Relaxed surfaces of Zn2MnTa2O8 (C2/c)

Miller indices refer to the conventional cell with roughly a = 19.3 Å, b = 5.9 Å, c = 5.2 Å, beta = 90.3°. A slab's termination, or an adsorbate's site, needn't be the most stable one. Unless it was free, the lattice is the bulk crystal's, which may come from another functional.

A (100) slab (4 Mn, 32 O, 8 Ta and 8 Zn atoms), relaxed in r2SCAN+U:
52
Lattice="5.2428 0 0 0 5.9112 0 0 0 33.0908" pbc="T T F"
O 4.537 0.83 7.989
Zn 1.167 0.902 7.958
Zn 3.788 5.01 7.959
O 1.915 5.082 7.989
O 2.255 2.365 8.256
O 4.877 3.546 8.255
Ta 3.849 2.03 9.41
Ta 1.228 3.881 9.41
O 0.36 2.28 10.314
O 2.982 3.631 10.314
O 3.107 0.75 10.509
O 0.485 5.161 10.509
Mn 1.316 0.904 11.712
Mn 3.938 5.007 11.712
O 4.756 0.742 12.888
O 2.134 5.169 12.887
O 2.283 2.307 13.099
O 4.904 3.604 13.099
Ta 4.024 2.015 13.977
Ta 1.403 3.896 13.977
O 0.353 2.341 15.201
O 2.974 3.57 15.201
O 3.344 0.868 15.463
O 0.723 5.043 15.463
Zn 1.41 0.898 15.966
Zn 4.031 5.013 15.966
Zn 3.87 2.057 17.125
Zn 1.249 3.854 17.125
O 1.936 2.087 17.628
O 4.557 3.824 17.628
O 4.927 0.614 17.89
O 2.306 5.297 17.89
Ta 1.256 0.941 19.113
Ta 3.877 4.971 19.113
O 2.997 0.648 19.991
O 0.376 5.263 19.991
O 0.524 2.214 20.203
O 3.146 3.697 20.203
Mn 3.964 2.051 21.379
Mn 1.342 3.86 21.379
O 2.173 2.206 22.582
O 4.794 3.705 22.582
O 4.92 0.676 22.777
O 2.298 5.235 22.777
Ta 1.431 0.925 23.681
Ta 4.052 4.986 23.681
O 3.025 0.591 24.835
O 0.403 5.321 24.835
O 0.744 2.126 25.102
Zn 4.113 2.055 25.132
O 3.365 3.785 25.102
Zn 1.492 3.857 25.133
